Relaxed structures from a DFT study of the reaction Cu(hfac)2* → Cu(CF3C(O)CC(CF3)O)(hfac)* + H* on Al-terminated θ-CuAl2(001) precovered with 2.7 CH3 per nm²

They can include metastable forms and reference structures, such as a clean host or a free molecule. Learned potentials proposed many of the starting structures, and made any amorphous part.

A slab (Al80C5Cu30H15), relaxed in rev-vdW-DF2 with the first 60 atoms held:
130
Lattice="13.5152 0 0 0 13.5152 0 0 0 25" pbc="T T F"
Al 2.275 0.068 6
Al 5.474 0.428 6
Al 13.447 2.275 6
Al 3.131 2.635 6
Al 7.681 2.771 6
Al 10.88 3.131 6
Al 5.338 4.978 6
Al 8.537 5.338 6
Al 13.087 5.474 6
Al 2.771 5.834 6
Al 10.744 7.681 6
Al 0.428 8.041 6
Al 4.978 8.177 6
Al 8.177 8.537 6
Al 2.635 10.384 6
Al 5.834 10.744 6
Al 10.384 10.88 6
Al 0.068 11.24 6
Al 8.041 13.087 6
Al 11.24 13.447 6
Cu 0 0 7.218
Cu 9.461 1.352 7.218
Cu 5.406 2.703 7.218
Cu 1.352 4.055 7.218
Cu 10.812 5.406 7.218
Cu 6.758 6.758 7.218
Cu 2.703 8.109 7.218
Cu 12.164 9.461 7.218
Cu 8.109 10.812 7.218
Cu 4.055 12.164 7.218
Al 3.987 0.924 8.435
Al 7.186 1.284 8.435
Al 11.736 1.419 8.435
Al 1.419 1.779 8.435
Al 9.393 3.627 8.435
Al 12.591 3.987 8.435
Al 3.627 4.122 8.435
Al 6.826 4.482 8.435
Al 1.284 6.33 8.435
Al 4.482 6.69 8.435
Al 9.033 6.826 8.435
Al 12.232 7.186 8.435
Al 6.69 9.033 8.435
Al 9.889 9.393 8.435
Al 0.924 9.529 8.435
Al 4.122 9.889 8.435
Al 12.096 11.736 8.435
Al 1.779 12.096 8.435
Al 6.33 12.232 8.435
Al 9.529 12.591 8.435
Cu 0 0 9.653
Cu 9.461 1.352 9.653
Cu 5.406 2.703 9.653
Cu 1.352 4.055 9.653
Cu 10.812 5.406 9.653
Cu 6.758 6.758 9.653
Cu 2.703 8.109 9.653
Cu 12.164 9.461 9.653
Cu 8.109 10.812 9.653
Cu 4.055 12.164 9.653
Al 2.324 0.132 10.756
Al 13.467 2.274 10.839
Al 10.915 3.12 10.781
Al 5.321 4.967 10.791
Al 13.097 5.484 10.814
Al 2.798 5.808 10.799
Al 10.672 7.685 10.768
Al 0.427 8.026 10.821
Al 5 8.163 10.832
Al 2.663 10.383 10.838
Al 5.847 10.71 10.805
Al 10.375 10.878 10.836
Al 0.104 11.236 10.811
Al 7.983 13.114 10.755
Al 11.224 13.424 10.801
Al 5.445 0.455 10.886
Al 3.176 2.684 10.895
Al 7.646 2.753 10.879
Al 8.524 5.353 10.865
Al 8.123 8.529 10.874
Cu 0.001 0.002 12.121
Cu 9.424 1.349 12.113
Cu 1.383 4.032 12.148
Cu 10.791 5.428 12.121
Cu 2.724 8.103 12.134
Cu 12.164 9.469 12.127
Cu 8.109 10.768 12.126
Cu 4.099 12.163 12.121
Cu 5.384 2.65 12.213
Cu 6.774 6.787 12.172
Al 1.666 1.651 12.978
Al 9.322 3.647 12.99
Al 4.421 6.45 13.013
Al 9.841 9.127 12.983
Al 4.364 9.808 13.007
Al 6.467 12.417 12.977
Al 11.729 1.464 13.073
Al 12.577 3.952 13.079
Al 6.79 4.489 13.072
Al 1.256 6.322 13.079
Al 12.264 7.173 13.065
Al 0.958 9.609 13.073
Al 12.006 11.774 13.066
Al 1.82 12.104 13.066
Al 9.495 12.601 13.084
Al 6.941 8.96 13.53
Al 4.246 0.747 13.563
Al 7.305 1.505 13.558
Al 3.546 3.865 13.552
Al 8.961 6.544 13.557
C 4.361 0.429 15.538
C 7.579 1.788 15.523
C 3.381 3.79 15.543
C 9.028 6.183 15.527
C 7.055 9.062 15.523
H 8.629 2.041 15.739
H 9.523 5.225 15.748
H 6.697 10.059 15.829
H 4.942 13.038 15.771
H 3.339 0.283 15.925
H 6.948 2.596 15.923
H 2.851 2.905 15.924
H 2.832 4.687 15.873
H 8.066 8.919 15.93
H 4.38 3.82 16.009
H 8.021 6.155 15.972
H 9.596 6.981 16.033
H 6.389 8.311 15.979
H 7.333 0.865 16.071
H 4.809 1.274 16.079
